Relaxed point defects in BaPtSn (Pnma)

Each is one defect in a periodic cell, named by the atoms that it adds and removes. Nearby atoms may have rearranged, and its site needn't be the most stable one. Unless it was free, the lattice is the bulk crystal's, which may come from another functional.

One Ba vacancy (Ba15Pt16Sn16), relaxed in r2SCAN:
47
Lattice="-8.0467 0 7.9617 0 -9.8863 -7.9617 16.0934 -19.7727 -15.9233" pbc="T T T"
Sn 13.402 -28.423 -20.482
Pt 13.511 -25.927 -19.158
Ba 12.372 -23.457 -17.295
Pt 9.575 -25.959 -16.863
Sn 14.881 -20.958 -16.499
Sn 9.279 -23.523 -15.419
Ba 11.762 -20.881 -14.629
Ba 7.855 -20.929 -13.532
Ba 7.919 -26.106 -13.164
Sn 5.293 -18.537 -12.654
Sn 5.249 -23.496 -12.638
Pt 10.662 -18.537 -12.544
Sn 10.798 -15.995 -11.392
Pt 5.636 -21.011 -11.129
Pt 5.636 -16.063 -11.129
Ba 8.246 -13.655 -10.704
Ba 8.219 -18.537 -10.64
Ba 4.234 -18.537 -9.474
Ba 4.326 -13.617 -9.333
Pt 1.529 -21.087 -9.098
Pt 1.529 -15.987 -9.098
Pt 1.528 -11.115 -8.901
Sn 6.834 -16.116 -8.537
Sn 0.954 -18.537 -8.223
Sn 1.232 -13.551 -7.458
Pt 6.481 -18.537 -7.084
Pt 6.577 -13.744 -7.051
Ba 3.715 -16.193 -6.667
Ba 3.875 -11.113 -6.744
Ba -0.191 -16.145 -5.571
Ba -0.127 -10.968 -5.202
Pt 2.514 -13.593 -5.004
Pt 2.601 -8.651 -4.979
Sn -2.797 -13.579 -4.676
Sn 2.885 -11.15 -3.494
Sn 2.885 -6.151 -3.494
Pt -2.583 -11.148 -3.234
Ba 0.199 -3.647 -2.742
Ba -3.873 -8.651 -1.457
Sn -1.161 -10.938 -0.945
Sn -1.161 -6.363 -0.945
Sn -6.826 -8.651 0.534
Pt -1.602 -8.651 0.742
Pt -1.47 -3.557 0.911
Ba -4.171 -6.188 1.218
Pt -5.533 -3.708 2.958
Sn -5.296 -1.307 4.531
